Relaxed structures from a DFT study of an O vacancy near the interface of amorphous HfO2 on amorphous InGa3Zn2O8

They can include metastable forms and reference structures, such as a clean host or a free molecule. Learned potentials proposed many of the starting structures, and made any amorphous part.

A reaction's end (Ga30H2Hf40In10O159Zn20, charge +2), relaxed in r2SCAN:
261
Lattice="11 0 0 0 11 0 0 0 25.96" pbc="T T T"
Ga 0.833 4.839 0.226
O 0.622 1.327 0.363
Ga 1.814 9.338 0.548
O 4.501 5.731 0.672
O 4.28 10.98 0.653
O 0.594 7.98 0.769
O 3.468 8.446 0.887
Zn 4.762 1.875 1.017
O 10.245 5.817 0.962
In 9.725 2.429 1.101
O 7.655 9.959 1.319
Zn 7.263 0.846 1.735
O 1.825 5.49 1.695
O 7.165 5.854 1.706
Zn 7.068 7.962 1.794
In 9.754 9.828 1.844
O 1.004 10.34 1.919
Ga 1.387 1.277 2.126
Ga 4.494 9.76 2.095
O 3.142 2.01 2.179
O 6.224 2.589 2.152
Zn 5.761 4.54 2.163
Ga 0.499 6.764 2.279
O 9.043 7.789 2.301
O 0.573 3.022 2.378
In 3.46 6.759 2.449
O 9.313 0.857 2.481
Ga 8.885 5.577 2.527
O 8.865 3.699 2.551
Zn 2.632 3.824 2.708
O 5.222 8.06 2.852
O 5.748 0.037 2.999
O 1.699 7.851 3.15
O 4.243 4.9 3.356
O 3.316 10.152 3.456
O 10.576 5.781 3.564
Zn 4.034 0.987 3.712
Zn 7.578 2.803 3.665
Ga 1.482 9.65 3.731
Ga 0.173 4.058 3.897
O 10.294 9.629 3.991
O 1.159 0.735 4.055
O 8.148 6.043 4.265
In 10.076 0.783 4.52
In 9.057 7.928 4.482
Ga 6.73 10.625 4.481
O 1.909 4.262 4.561
Ga 5.441 7.854 4.713
O 7.096 8.859 4.672
O 8.003 0.963 4.94
O 3.469 6.889 4.864
O 10.229 2.953 5.028
O 6.573 3.551 5.075
Ga 3.479 5.041 5.168
O 3.677 1.944 5.274
Ga 7.208 5.17 5.54
O 1.619 9.312 5.597
O 5.884 6.41 5.723
O 5.874 0.197 6.006
In 1.905 1.193 6.02
Ga 2.757 8.012 6.123
Zn 5.059 2.872 6.174
O 4.575 8.662 6.353
O 9.729 7.872 6.45
O 10.808 0.3 6.557
Zn 0.003 9.292 6.677
Ga 7.449 1.072 6.784
Ga 10.447 3.368 6.803
O 4.079 4.506 6.847
Ga 4.745 10.339 7.143
O 1.062 2.623 7.3
O 10.529 5.116 7.295
O 7.932 5.163 7.263
Zn 5.66 7.199 7.425
O 3.039 10.988 7.409
O 6.307 2.298 7.575
O 9.09 2.282 7.568
Ga 9.118 6.585 7.615
O 2.044 7.406 7.709
O 8.31 10.72 7.8
Ga 9.926 0.599 8.215
Zn 0.94 5.852 8.249
O 7.405 7.609 8.257
In 7.698 3.576 8.661
O 0.385 9.8 8.662
O 5.774 10.362 8.658
Ga 4.219 4.635 8.782
O 4.561 6.616 8.907
Ga 7.457 9.381 8.882
Ga 2.195 10.3 8.901
Zn 1.783 2.611 9.002
Zn 5.459 1.514 9.192
O 3.778 2.84 9.16
O 10.201 6.878 9.206
Ga 2.857 7.361 9.447
O 6.031 4.579 9.627
O 2.372 5.438 9.587
O 3.466 9.144 9.573
O 1.956 0.74 9.976
O 9.906 0.989 10.049
Ga 10.721 8.655 10.005
O 7.188 2.006 10.069
In 6.337 6.611 10.212
O 8.957 9.296 10.156
O 8.87 4.141 10.446
O 6.443 8.796 10.524
O 1.339 7.82 10.607
O 1.131 3.103 10.74
Ga 9.569 5.856 10.675
Ga 4.88 9.867 10.657
O 4.853 0.693 10.821
Ga 8.301 0.895 11.019
Zn 0.487 0.409 11.132
In 3.303 1.969 11.215
O 8.163 6.823 11.234
Ga 1.847 4.764 11.366
Zn 7.171 3.449 11.501
O 3.538 4.002 11.696
O 0.011 5.309 11.662
Ga 7.976 8.754 11.723
O 5.099 6.649 11.906
O 0.095 9.593 11.892
In 10.241 3.128 11.954
O 7.737 10.634 12.238
O 4.507 9.342 12.376
O 8.282 2.083 12.509
Ga 1.132 8.029 12.496
Ga 4.708 5.038 12.559
O 10.902 1.269 12.789
O 2.144 6.319 12.844
O 2.743 0.92 12.931
O 6.22 4.08 12.977
Zn 5.689 8.052 13.19
O 1.294 3.693 13.307
O 10.583 7.367 13.385
O 7.6 8.219 13.444
Zn 10.321 10.401 13.461
Zn 3.405 10.198 13.571
O 9.721 4.198 13.76
Hf 0.291 5.501 13.832
Hf 7.385 0.792 14.061
Hf 1.449 1.902 14.075
O 2.075 8.606 14.09
O 4.343 5.205 14.442
Zn 8.873 7.263 14.504
O 5.653 2.025 14.729
Hf 3.183 6.901 14.716
O 8.896 10.661 14.755
Hf 5.845 4.009 15.015
O 4.923 7.921 14.982
O 0.544 10.906 15.088
O 6.079 10.605 15.233
O 8.367 2.116 15.341
O 7.478 5.079 15.383
O 1.686 5.627 15.375
O 2.881 2.317 15.527
O 3.318 10.489 15.496
O 0.13 2.381 15.636
O 10.118 5.918 15.598
Hf 9.316 3.953 15.76
Hf 4.537 0.943 16.066
Hf 9.887 0.853 16.104
Hf 1.569 9.487 16.136
O 7.847 7.657 16.242
Hf 6.117 8.9 16.413
O 2.673 7.661 16.621
O 10.969 8.133 16.674
Hf 1.778 3.029 17.138
O 5.662 4.148 17.134
O 10.995 4.157 17.125
Hf 0.706 6.239 17.057
Hf 7.132 5.921 17.312
O 10.154 10.428 17.519
O 5.93 1.168 17.555
O 8.482 4.396 17.6
O 5.47 7.19 17.554
Hf 9.187 8.544 17.744
O 7.514 9.737 17.803
O 9.488 1.887 17.881
O 3.521 1.958 17.887
O 4.941 9.7 17.924
O 2.171 10.146 17.868
O 2.212 4.842 18.032
O 1.038 1.747 18.471
Hf 3.688 8.053 18.455
Hf 5.299 2.785 18.668
O 8.309 6.907 18.651
Hf 9.984 3.703 18.907
O 10.753 5.827 18.9
O 1.672 7.549 19.004
H 5.896 5.74 19.208
Hf 6.429 10.926 19.197
Hf 2.678 0.527 19.302
Hf 10.094 0.475 19.258
H 6.55 5.484 19.501
O 10.146 8.523 19.527
O 6.952 2.198 19.713
O 3.849 6.434 19.753
Hf 1.739 5.647 19.909
O 4.653 0.972 19.961
O 3.248 9.452 20.086
O 8.361 10.833 20.087
O 8.708 4.587 20.174
O 0.812 10.87 20.214
O 0.656 3.937 20.28
O 4.589 3.63 20.377
Hf 9.461 6.528 20.436
O 9.835 2.134 20.477
Hf 0.977 8.82 20.537
O 6.144 9.777 20.916
O 2.416 1.819 21.031
Hf 7.616 3.245 21.324
O 0.386 6.852 21.264
O 8.056 7.712 21.286
Hf 0.558 2.34 21.541
Hf 4.571 5.4 21.455
O 6.599 4.945 21.847
O 2.522 5.525 21.782
Hf 8.127 9.653 21.808
Hf 4.358 9.096 21.868
O 10.281 9.52 21.921
Hf 4.241 2.034 21.977
O 5.285 7.24 22.054
O 2.284 8.442 22.156
O 9.124 5.681 22.408
O 4.202 0.017 22.494
O 6.238 2.154 22.492
O 4.186 3.959 22.94
Hf 7.261 6.68 22.925
O 8.687 2.833 22.979
O 0.448 3.506 23.126
Hf 1.568 6.782 23.111
O 0.455 0.945 23.195
O 7.267 8.693 23.485
O 8.679 10.778 23.494
Hf 10.666 10.176 23.757
Hf 9.612 4.427 23.925
O 0.257 8.204 23.95
O 3.149 1.729 24.007
O 4.292 8.967 24.001
O 3.117 6.372 24.34
Hf 7.103 2.188 24.433
O 5.802 5.949 24.409
O 0.296 5.8 24.541
Hf 3.905 10.892 24.567
O 6.059 0.301 24.66
Hf 1.25 2.198 24.66
O 8.51 6.466 24.685
Hf 4.12 4.474 24.877
O 1.907 10.275 24.938
O 8 3.909 25.109
Hf 7.491 9.966 25.161
Hf 4.642 7.468 25.32
O 5.4 2.979 25.407
Hf 10.161 7.37 25.431
O 10.65 3.492 25.526
O 2.305 3.828 25.496
O 9.598 9.42 25.532
Zn 7.157 5.485 25.809
O 8.198 1.246 25.882
O 6.323 8.345 25.93

A reaction's end (Ga30H2Hf40In10O159Zn20, charge +2), relaxed in r2SCAN:
261
Lattice="11 0 0 0 11 0 0 0 25.96" pbc="T T T"
Ga 0.838 4.853 0.221
O 0.638 1.341 0.374
Ga 1.814 9.361 0.559
O 4.5 5.746 0.677
O 4.279 10.989 0.661
O 0.555 8.036 0.809
O 3.457 8.458 0.896
Zn 4.78 1.88 1.029
O 10.256 5.832 0.953
In 9.749 2.437 1.113
O 7.676 9.974 1.312
Zn 7.285 0.856 1.734
O 1.829 5.511 1.688
O 7.164 5.854 1.706
Zn 7.07 7.973 1.795
In 9.771 9.823 1.842
O 1.023 10.364 1.934
Ga 1.403 1.289 2.14
Ga 4.498 9.769 2.101
O 3.156 2.023 2.188
O 6.244 2.589 2.163
Zn 5.784 4.535 2.195
Ga 0.508 6.779 2.284
O 9.027 7.788 2.312
O 0.587 3.034 2.384
O 9.329 0.861 2.486
Ga 8.887 5.596 2.527
In 3.467 6.766 2.459
O 8.881 3.715 2.551
Zn 2.633 3.836 2.708
O 5.225 8.068 2.854
O 5.758 0.042 2.994
O 1.712 7.86 3.156
O 4.248 4.904 3.359
O 3.329 10.16 3.472
O 10.581 5.796 3.562
Zn 4.047 0.995 3.72
Zn 7.61 2.804 3.675
Ga 1.493 9.659 3.739
Ga 0.171 4.07 3.899
O 10.302 9.63 3.987
O 1.167 0.747 4.067
O 8.155 6.047 4.271
In 10.084 0.782 4.525
In 9.057 7.935 4.488
Ga 6.736 10.633 4.478
O 1.908 4.276 4.56
Ga 5.444 7.865 4.716
O 7.098 8.867 4.675
O 8.009 0.969 4.94
O 3.47 6.892 4.869
O 10.224 2.961 5.025
O 6.575 3.561 5.063
Ga 3.479 5.045 5.171
O 3.68 1.955 5.277
Ga 7.208 5.176 5.54
O 1.618 9.315 5.601
O 5.886 6.418 5.72
O 5.874 0.203 6
In 1.911 1.202 6.028
Ga 2.756 8.015 6.127
Zn 5.066 2.881 6.17
O 4.574 8.667 6.353
O 9.723 7.882 6.457
O 10.81 0.305 6.562
Zn 0.006 9.294 6.686
Ga 7.451 1.073 6.785
Ga 10.444 3.374 6.801
O 4.084 4.512 6.846
Ga 4.745 10.346 7.138
O 1.065 2.638 7.294
O 10.524 5.125 7.287
O 7.926 5.17 7.264
Zn 5.65 7.2 7.424
O 3.038 10.989 7.411
O 6.308 2.302 7.569
O 9.091 2.285 7.566
Ga 9.112 6.59 7.617
O 2.038 7.417 7.714
O 8.309 10.72 7.799
Ga 9.925 0.6 8.219
Zn 0.93 5.862 8.247
O 7.392 7.613 8.263
In 7.697 3.578 8.654
O 0.382 9.804 8.665
O 5.771 10.371 8.653
Ga 4.214 4.636 8.78
O 4.548 6.615 8.902
Ga 7.448 9.388 8.887
Ga 2.193 10.301 8.905
Zn 1.772 2.615 9.003
Zn 5.458 1.506 9.185
O 3.772 2.84 9.155
O 10.19 6.881 9.206
Ga 2.846 7.363 9.457
O 6.026 4.581 9.623
O 2.356 5.443 9.585
O 3.46 9.146 9.588
O 1.952 0.747 9.971
Ga 10.711 8.664 10.009
O 9.906 0.984 10.052
O 7.192 1.994 10.053
In 6.329 6.619 10.202
O 8.944 9.293 10.158
O 8.861 4.144 10.437
O 6.432 8.808 10.531
O 1.325 7.826 10.613
O 1.097 3.109 10.729
Ga 9.553 5.86 10.673
Ga 4.867 9.87 10.678
O 4.855 0.698 10.824
Ga 8.301 0.889 11.018
Zn 0.495 0.423 11.145
In 3.303 1.974 11.209
O 8.148 6.825 11.237
Ga 1.818 4.762 11.355
Zn 7.152 3.442 11.47
O 3.51 4.01 11.68
O 10.992 5.319 11.666
Ga 7.964 8.748 11.735
O 5.068 6.675 11.877
O 0.078 9.598 11.891
In 10.22 3.13 11.96
O 7.757 10.627 12.246
O 4.499 9.363 12.402
O 8.258 2.086 12.503
Ga 4.686 5.058 12.522
Ga 1.101 8.037 12.505
O 10.879 1.276 12.791
O 2.12 6.336 12.848
O 2.705 0.919 12.902
O 6.197 4.093 12.925
Zn 5.667 8.046 13.193
O 1.273 3.694 13.302
O 10.557 7.37 13.404
Zn 10.27 10.415 13.439
O 7.576 8.207 13.458
Zn 3.397 10.227 13.592
O 9.694 4.203 13.765
Hf 0.271 5.5 13.831
Hf 7.371 0.804 14.062
Hf 1.442 1.905 14.081
O 2.045 8.619 14.103
O 4.325 5.224 14.393
Zn 8.842 7.258 14.545
O 5.644 2.006 14.726
Hf 3.162 6.902 14.704
O 8.873 10.657 14.761
Hf 5.823 4.005 14.966
O 4.905 7.919 14.992
O 0.518 10.911 15.07
O 6.083 10.603 15.24
O 8.363 2.114 15.341
O 7.447 5.046 15.445
O 1.679 5.618 15.368
O 2.876 2.304 15.532
O 3.265 10.53 15.504
O 0.118 2.38 15.631
O 10.113 5.903 15.608
Hf 9.29 3.955 15.768
Hf 9.878 0.848 16.098
Hf 4.579 0.91 16.129
Hf 1.524 9.491 16.109
O 7.838 7.636 16.285
Hf 6.145 8.882 16.393
O 2.627 7.673 16.603
O 10.948 8.113 16.696
O 5.497 4.134 16.994
Hf 0.692 6.225 17.04
Hf 1.81 3.018 17.134
O 0.002 4.143 17.137
Hf 7.04 5.803 17.456
O 10.161 10.398 17.497
O 6.009 1.283 17.574
O 8.474 4.355 17.636
O 5.412 7.292 17.624
Hf 9.144 8.51 17.766
O 7.495 9.732 17.838
O 4.894 9.888 17.755
O 9.504 1.865 17.886
O 3.56 1.99 17.914
O 2.228 10.035 17.89
O 2.224 4.853 18.025
O 1.076 1.686 18.429
Hf 3.636 8.294 18.355
Hf 5.382 2.92 18.678
O 8.267 6.871 18.704
Hf 10.006 3.675 18.91
O 10.771 5.83 18.912
H 4.427 5.896 18.884
H 6.284 4.866 19.099
O 1.743 7.562 19.092
Hf 6.483 0.035 19.207
Hf 10.143 0.444 19.237
Hf 2.735 0.542 19.298
O 10.141 8.502 19.54
O 3.935 6.322 19.605
O 6.989 2.184 19.753
Hf 1.717 5.62 19.9
O 4.691 0.991 19.976
O 3.365 9.483 20.085
O 8.405 10.848 20.088
O 8.809 4.558 20.24
O 0.856 10.84 20.195
O 0.706 3.899 20.267
O 4.514 3.59 20.416
O 9.896 2.098 20.46
Hf 9.45 6.524 20.452
Hf 0.957 8.811 20.563
O 6.182 9.822 20.91
O 2.429 1.764 21.032
Hf 7.637 3.266 21.331
O 0.378 6.827 21.293
O 8.079 7.734 21.32
Hf 0.581 2.307 21.548
Hf 4.645 5.338 21.489
O 2.607 5.639 21.72
Hf 8.132 9.678 21.805
O 6.631 4.944 21.903
Hf 4.417 9.117 21.869
O 10.3 9.526 21.931
Hf 4.26 2.027 21.979
O 5.279 7.238 21.997
O 2.301 8.474 22.141
O 4.248 0.028 22.515
O 6.249 2.178 22.511
O 9.114 5.713 22.457
Hf 7.265 6.717 22.949
O 8.727 2.818 22.961
O 4.19 3.972 22.96
O 0.484 3.51 23.115
Hf 1.596 6.815 23.104
O 0.465 0.952 23.207
O 7.201 8.74 23.467
O 8.688 10.782 23.497
Hf 10.678 10.183 23.767
Hf 9.649 4.41 23.896
O 3.16 1.734 24.011
O 0.302 8.225 23.966
O 4.289 8.971 24.005
Hf 7.112 2.212 24.442
O 5.79 5.979 24.407
O 3.113 6.376 24.355
O 0.303 5.811 24.526
Hf 3.915 10.899 24.576
O 6.072 0.326 24.688
Hf 1.269 2.203 24.672
O 8.474 6.589 24.721
Hf 4.128 4.495 24.908
O 1.913 10.296 24.948
O 8.004 3.964 25.049
Hf 7.496 9.973 25.157
Hf 4.635 7.487 25.334
O 5.415 3.002 25.425
Hf 10.178 7.376 25.424
O 10.66 3.501 25.524
O 2.313 3.836 25.507
O 9.606 9.433 25.521
Zn 7.168 5.517 25.804
O 8.221 1.293 25.888
O 6.309 8.371 25.945

A reaction's end (Ga30H2Hf40In10O159Zn20, charge +2), relaxed in r2SCAN:
261
Lattice="11 0 0 0 11 0 0 0 25.96" pbc="T T T"
Ga 0.837 4.834 0.226
O 0.652 1.339 0.378
Ga 1.81 9.37 0.546
O 4.439 5.821 0.587
O 4.309 0.009 0.651
O 0.509 8.081 0.854
O 3.459 8.48 0.855
Zn 4.83 1.905 1.041
O 10.274 5.829 0.969
In 9.769 2.409 1.116
O 7.698 9.968 1.314
Zn 7.305 0.83 1.749
O 1.841 5.495 1.68
O 7.127 5.771 1.784
Zn 7.05 7.938 1.787
In 9.791 9.795 1.833
O 1.056 10.371 1.944
Ga 1.438 1.283 2.138
Ga 4.506 9.762 2.072
O 3.189 2.023 2.186
O 6.327 2.501 2.217
Ga 0.554 6.772 2.293
O 8.986 7.761 2.298
O 0.617 3.025 2.383
In 3.521 6.731 2.386
O 9.354 0.847 2.506
Ga 8.911 5.611 2.521
O 8.954 3.717 2.572
Zn 5.975 4.389 2.649
Zn 2.635 3.823 2.713
O 5.229 8.053 2.841
O 5.771 10.996 2.996
O 1.786 7.846 3.126
O 4.239 4.894 3.368
O 3.36 10.153 3.466
O 10.613 5.811 3.568
Zn 4.088 0.983 3.703
Ga 1.545 9.636 3.726
Zn 7.817 2.692 3.753
Ga 0.15 4.061 3.882
O 10.32 9.597 3.965
O 1.202 0.744 4.076
O 8.207 6.038 4.284
In 10.131 0.73 4.538
In 9.063 7.932 4.487
Ga 6.746 10.615 4.479
O 1.891 4.248 4.57
Ga 5.428 7.861 4.708
O 7.103 8.852 4.68
O 6.535 3.658 4.842
O 8.037 0.958 4.949
O 3.484 6.886 4.887
O 10.196 2.95 5.017
Ga 3.447 5.045 5.171
O 3.726 1.955 5.256
Ga 7.228 5.19 5.532
O 1.629 9.294 5.588
O 5.912 6.428 5.715
O 5.9 0.195 6.003
In 1.953 1.222 6.019
Zn 5.115 2.912 6.104
Ga 2.768 8.006 6.139
O 4.583 8.668 6.356
O 9.739 7.877 6.456
O 10.838 0.29 6.563
Zn 0.035 9.275 6.697
Ga 7.471 1.04 6.807
Ga 10.458 3.364 6.795
O 4.109 4.507 6.824
Ga 4.758 10.345 7.139
O 7.942 5.146 7.241
O 1.084 2.639 7.285
O 10.532 5.112 7.297
Zn 5.664 7.203 7.418
O 3.051 10.991 7.407
O 6.345 2.335 7.508
O 9.116 2.267 7.57
Ga 9.124 6.583 7.611
O 2.034 7.424 7.722
O 8.341 10.697 7.797
Ga 9.954 0.581 8.225
Zn 0.929 5.862 8.267
O 7.41 7.599 8.255
O 5.8 10.39 8.64
In 7.723 3.574 8.652
O 0.391 9.811 8.671
Ga 4.225 4.634 8.761
O 4.555 6.613 8.888
Ga 7.464 9.375 8.885
Ga 2.208 10.307 8.908
Zn 1.777 2.621 9.005
O 3.781 2.841 9.141
Zn 5.451 1.538 9.153
O 10.2 6.88 9.206
Ga 2.859 7.364 9.458
O 6.036 4.579 9.6
O 2.365 5.442 9.587
O 3.48 9.151 9.581
O 1.955 0.752 9.973
O 7.19 1.989 10.026
Ga 10.725 8.665 10.018
O 9.906 0.979 10.054
In 6.328 6.612 10.201
O 8.955 9.287 10.162
O 8.867 4.141 10.431
O 6.438 8.802 10.511
O 1.342 7.828 10.61
O 1.101 3.11 10.731
Ga 9.555 5.859 10.671
Ga 4.886 9.882 10.674
O 4.855 0.709 10.791
Ga 8.293 0.887 11.011
Zn 0.494 0.428 11.147
In 3.308 1.971 11.217
O 8.145 6.821 11.228
Ga 1.821 4.764 11.366
Zn 7.149 3.434 11.462
O 3.514 4.007 11.678
O 10.99 5.319 11.665
Ga 7.965 8.746 11.729
O 5.054 6.693 11.865
O 0.097 9.602 11.886
In 10.218 3.129 11.964
O 7.72 10.628 12.23
O 4.541 9.397 12.405
O 8.26 2.084 12.487
Ga 4.679 5.074 12.513
Ga 1.123 8.037 12.504
O 10.887 1.275 12.8
O 2.123 6.327 12.844
O 2.724 0.926 12.925
O 6.203 4.124 12.902
Zn 5.674 8.053 13.199
O 1.27 3.704 13.303
O 10.568 7.387 13.395
O 7.586 8.205 13.447
Zn 10.318 10.391 13.463
Zn 3.408 10.217 13.602
O 9.695 4.202 13.764
Hf 0.26 5.515 13.832
Hf 7.365 0.771 14.059
Hf 1.44 1.917 14.08
O 2.079 8.623 14.087
O 4.322 5.229 14.385
Zn 8.833 7.27 14.56
O 5.644 2.012 14.664
Hf 3.163 6.906 14.715
O 8.886 10.651 14.747
Hf 5.822 4.01 14.943
O 4.901 7.927 14.987
O 0.525 10.895 15.087
O 8.361 2.109 15.329
O 6.08 10.609 15.269
O 7.433 5.054 15.439
O 1.658 5.644 15.372
O 2.876 2.34 15.525
O 3.306 10.526 15.524
O 10.083 5.929 15.596
O 0.138 2.364 15.654
Hf 9.263 3.971 15.761
Hf 9.871 0.848 16.096
Hf 4.545 0.989 16.073
Hf 1.558 9.499 16.147
O 7.805 7.645 16.29
Hf 6.097 8.874 16.438
O 2.645 7.676 16.623
O 10.935 8.143 16.688
O 5.503 4.056 16.969
Hf 0.676 6.256 17.048
Hf 1.778 3.039 17.142
O 10.973 4.169 17.106
Hf 6.994 5.794 17.459
O 10.097 10.413 17.52
O 5.903 1.222 17.57
O 8.461 4.356 17.632
O 5.403 7.187 17.585
Hf 9.12 8.505 17.759
O 7.484 9.731 17.834
O 9.479 1.883 17.882
O 3.498 2.007 17.921
O 4.917 9.716 17.943
O 2.133 10.17 17.883
O 2.174 4.864 18.03
O 1.001 1.784 18.506
Hf 3.658 8.072 18.456
Hf 5.33 2.906 18.683
O 8.226 6.868 18.716
Hf 9.996 3.705 18.884
O 10.716 5.83 18.898
O 1.63 7.567 19.004
H 6.287 4.833 19.087
Hf 10.078 0.464 19.234
Hf 6.391 10.955 19.189
Hf 2.676 0.562 19.308
O 10.1 8.502 19.546
O 6.954 2.115 19.707
O 3.773 6.447 19.765
Hf 1.692 5.655 19.9
O 4.64 0.989 19.979
O 3.231 9.473 20.093
O 8.354 10.843 20.1
O 0.781 10.885 20.22
O 0.636 3.926 20.288
O 8.761 4.553 20.252
O 4.465 3.602 20.399
O 9.763 2.132 20.504
Hf 9.438 6.539 20.451
Hf 0.953 8.832 20.535
H 6.931 5.274 20.758
O 6.139 9.783 20.922
O 2.402 1.796 21.069
Hf 7.797 3.029 21.263
O 0.357 6.85 21.271
O 8.036 7.711 21.324
Hf 4.481 5.421 21.408
Hf 0.549 2.323 21.539
O 6.644 4.946 21.636
O 2.475 5.493 21.779
Hf 8.12 9.66 21.792
Hf 4.356 9.115 21.86
O 10.278 9.503 21.93
Hf 4.26 2.061 21.955
O 5.276 7.218 22.054
O 2.266 8.44 22.139
O 4.225 0.039 22.492
O 6.295 2.2 22.467
O 9.073 5.718 22.496
O 4.251 3.994 22.939
O 8.763 2.766 23.014
Hf 7.262 6.754 23.022
O 0.473 3.5 23.121
Hf 1.551 6.792 23.103
O 0.446 0.948 23.201
O 7.231 8.723 23.495
O 8.671 10.776 23.479
Hf 10.662 10.177 23.756
Hf 9.642 4.399 23.914
O 3.167 1.753 24.007
O 0.284 8.217 23.986
O 4.271 8.997 23.977
O 3.12 6.388 24.28
Hf 7.117 2.205 24.435
O 5.821 5.948 24.39
O 0.278 5.805 24.541
Hf 3.921 10.918 24.565
O 6.077 0.331 24.658
Hf 1.272 2.19 24.66
O 8.44 6.596 24.801
Hf 4.128 4.493 24.884
O 1.911 10.314 24.941
O 7.983 3.972 25.036
Hf 7.499 9.985 25.173
Hf 4.626 7.49 25.29
O 5.424 3.008 25.427
Hf 10.161 7.372 25.447
O 10.653 3.49 25.532
O 2.305 3.842 25.48
O 9.599 9.444 25.515
O 8.23 1.283 25.879
Zn 7.102 5.456 25.879
O 6.291 8.384 25.949
